Relaxed structures from a DFT study of interstitial C at the asymmetric 61.9° grain boundary (1 -5 5)/(-7 -1 1) (Σ17) in fluorite CoSi2

They can include metastable forms and reference structures, such as a clean host or a free molecule. Learned potentials proposed many of the starting structures, and made any amorphous part.

The boundary with its guest (C2Co78Si156), relaxed in r2SCAN:
236
Lattice="7.5173 0 -0.0025 1.8793 13.4211 0.0012 -3.6324 6.3196 29.5339" pbc="T T T"
Si 3.765 1.326 0.233
Si 7.524 1.321 0.22
Co 1.886 2.689 0.437
Co 5.654 2.689 0.436
Si 3.777 4.014 0.729
Si 7.531 4.02 0.727
Si 3.77 6.58 0.981
Si 7.52 6.574 0.984
Co 1.872 7.896 1.015
Co 5.65 7.91 1.01
Si 3.75 9.2 1.242
Si 7.518 9.227 1.251
Si 3.74 11.729 1.644
Si 7.514 11.768 1.65
Co 5.604 13.047 1.849
Co 1.885 13.068 1.888
Si 1.855 1.023 1.998
Si 5.64 0.997 1.977
Si 5.675 3.713 2.483
Si 1.914 3.761 2.473
Si 1.909 6.498 2.843
Si 5.675 6.519 2.841
Co 3.809 5.164 2.884
Co 7.538 5.156 2.886
Si 1.841 9.03 2.907
Si 5.651 9.041 2.9
Co 3.727 10.11 3.5
Co 7.508 10.238 3.502
Si 5.55 11.518 3.53
Si 1.936 11.578 3.591
Si 5.576 14.141 3.757
Si 2.017 14.114 3.929
Co 5.719 1.948 4.092
Co 1.952 2.053 4.08
Si 0.043 3.285 4.192
Si 3.826 3.3 4.2
Si 3.807 6.721 4.576
Si 7.564 6.719 4.58
Co 1.939 7.995 4.836
Co 5.684 8.011 4.831
C 6.896 13.524 4.855
Si 7.545 11.764 5.192
Si 3.786 11.311 5.421
Si 1.933 3.579 5.837
Si 5.694 3.572 5.831
Co 0.035 4.864 5.775
Co 3.819 4.877 5.787
Co 2.05 12.662 5.945
Si 3.845 14.138 5.872
Si 7.579 9.014 5.966
Co 5.512 12.588 5.959
Si 3.797 8.957 6.097
Si 7.912 14.321 6.101
Si 1.918 6.139 6.246
Si 5.692 6.162 6.224
Si 1.847 10.615 6.935
Si 5.829 10.64 6.93
Co 5.724 8.461 7.341
Co 1.904 8.405 7.392
Si 2.148 14.132 7.748
Si 5.706 14.153 7.698
Si 5.685 2.505 7.892
Si 1.95 2.576 7.944
Si 0.086 4.559 8.023
Si 3.795 4.578 8.028
Co 1.944 12.109 8.541
Co 5.729 12.129 8.539
Si 1.929 6.367 8.643
Si 5.698 6.485 8.602
Si 3.816 8.207 8.821
Si 0.056 8.191 8.864
Co 0.029 2.474 9.144
Co 3.832 2.497 9.149
Si 1.932 9.947 9.326
Si 5.705 9.958 9.318
Co 5.694 4.256 9.535
Co 0.023 6.038 9.835
Co 3.847 6.06 9.824
Si 7.584 11.837 9.782
Si 3.833 11.85 9.757
Si 1.923 13.697 10.205
Si 5.696 13.716 10.189
Si 3.814 15.545 10.532
Si 7.573 15.459 10.542
Co 0.063 9.675 10.612
Co 3.817 9.681 10.583
Si 0.134 3.976 10.903
Si 3.736 3.991 10.905
Si 1.936 5.814 11.21
Si 5.691 5.888 11.276
Co 3.815 13.45 11.435
Co 7.569 13.417 11.47
Si 0.055 7.617 11.587
Si 3.817 7.627 11.582
Si 1.946 9.473 11.946
Si 5.69 9.477 11.943
Co 5.693 3.726 12.08
Co 1.936 3.701 12.186
Si 0.059 11.277 12.315
Si 3.816 11.296 12.293
Si 1.944 13.153 12.747
Si 5.683 13.156 12.744
Co 1.938 7.37 12.878
Co 5.692 7.401 12.918
Si 3.817 15.015 13.12
Si 7.575 15.032 13.103
Si 0.037 3.428 13.458
Si 3.832 3.426 13.459
Co 1.946 11.043 13.623
Co 5.687 11.045 13.622
Si 1.939 5.278 13.842
Si 5.696 5.279 13.82
Si 0.062 7.123 14.21
Si 3.809 7.122 14.213
Co 1.923 14.753 14.404
Co 5.711 14.75 14.406
Si 1.94 8.947 14.576
Si 5.696 8.963 14.6
Si 0.058 10.782 14.932
Si 3.814 10.798 14.956
Co 0.044 4.995 15.126
Co 3.831 4.992 15.128
Si 1.945 12.623 15.319
Si 5.692 12.621 15.322
Si 0.059 14.466 15.712
Si 3.815 14.467 15.689
Co 0.067 8.699 15.91
Co 3.809 8.702 15.909
Si 1.922 16.318 16.073
Si 5.717 16.317 16.073
Si -1.821 4.713 16.429
Si 1.937 4.73 16.412
Co 0.062 12.344 16.614
Co 3.816 12.375 16.653
Si 0.071 6.589 16.788
Si 3.811 6.591 16.785
Si 1.939 8.449 17.238
Si 5.695 8.468 17.217
Co 3.819 16.043 17.345
Co 0.061 16.018 17.452
Si 0.064 10.268 17.589
Si 3.808 10.272 17.586
Si 1.938 12.118 17.949
Si 5.699 12.128 17.945
Co -1.815 6.328 18.062
Co 1.94 6.295 18.097
Si 0.063 13.857 18.256
Si 3.818 13.931 18.322
Si 2.018 15.754 18.627
Si 5.62 15.768 18.629
Co 1.938 10.064 18.949
Co 5.692 10.07 18.92
Si 1.941 4.2 19
Si -1.818 4.286 18.99
Si 0.058 6.029 19.343
Si 3.831 6.048 19.326
Si -1.83 7.908 19.75
Co 1.907 13.685 19.708
Co 5.732 13.707 19.697
Si 1.921 7.894 19.775
Co 0.061 15.489 19.997
Si 0.05 9.787 20.214
Si 3.822 9.798 20.206
Co 1.922 17.247 20.382
Co 5.725 17.27 20.388
Si 1.938 11.538 20.711
Si 5.698 11.554 20.668
Si 0.056 13.26 20.93
Si 3.826 13.378 20.888
Co 0.025 7.616 20.993
Co 3.81 7.636 20.991
Si 1.959 15.167 21.503
Si 5.668 15.185 21.509
Si 0.069 17.24 21.64
Si 3.805 17.169 21.588
Si 0.048 5.591 21.833
Si 3.606 5.612 21.784
Co 3.851 11.339 22.14
Co 0.031 11.284 22.19
Si -0.075 9.105 22.602
Si 3.907 9.13 22.597
Si 0.063 13.583 23.308
Si 3.836 13.606 23.286
Si -2.157 5.424 23.431
Si 1.957 10.788 23.435
Co 3.705 7.082 23.587
Co 0.243 7.157 23.572
Si -1.824 10.73 23.566
Si 1.909 5.607 23.66
Co 1.935 14.868 23.745
Si 0.061 16.173 23.701
Si 3.821 16.166 23.695
Co 5.72 14.881 23.756
Si 1.968 8.434 24.111
Si -1.791 7.981 24.34
C -1.132 6.216 24.678
Co 0.071 11.734 24.701
Co 3.816 11.75 24.696
Si -1.809 13.026 24.952
Si 1.947 13.023 24.956
Si 1.928 16.445 25.331
Si 5.712 16.459 25.34
Co 0.035 17.797 25.439
Co 3.802 17.691 25.452
Si 3.738 5.631 25.603
Si 0.179 5.604 25.775
Si 3.818 8.167 25.941
Si 0.204 8.227 26.002
Co -1.754 9.506 26.03
Co 2.027 9.635 26.032
Si 0.103 10.704 26.631
Si 3.913 10.714 26.625
Co -1.783 14.588 26.646
Co 1.945 14.58 26.648
Si 0.079 13.226 26.691
Si 3.845 13.246 26.689
Si 0.079 16.032 27.048
Si 3.84 15.984 27.059
Si 3.899 18.722 27.534
Co 3.87 6.677 27.644
Si 0.114 18.748 27.555
Co 0.151 6.697 27.683
Si -1.76 7.977 27.882
Si 2.014 8.015 27.887
Si -1.763 10.518 28.281
Si 2.004 10.545 28.289
Co 0.105 11.835 28.522
Co 3.882 11.848 28.517
Si -1.766 13.171 28.548
Si 1.984 13.165 28.551
Si -1.777 15.725 28.805
Si 1.977 15.731 28.803
Co 0.101 17.056 29.096
Co 3.868 17.056 29.095
Si -1.77 18.424 29.312
Si 1.989 18.418 29.299
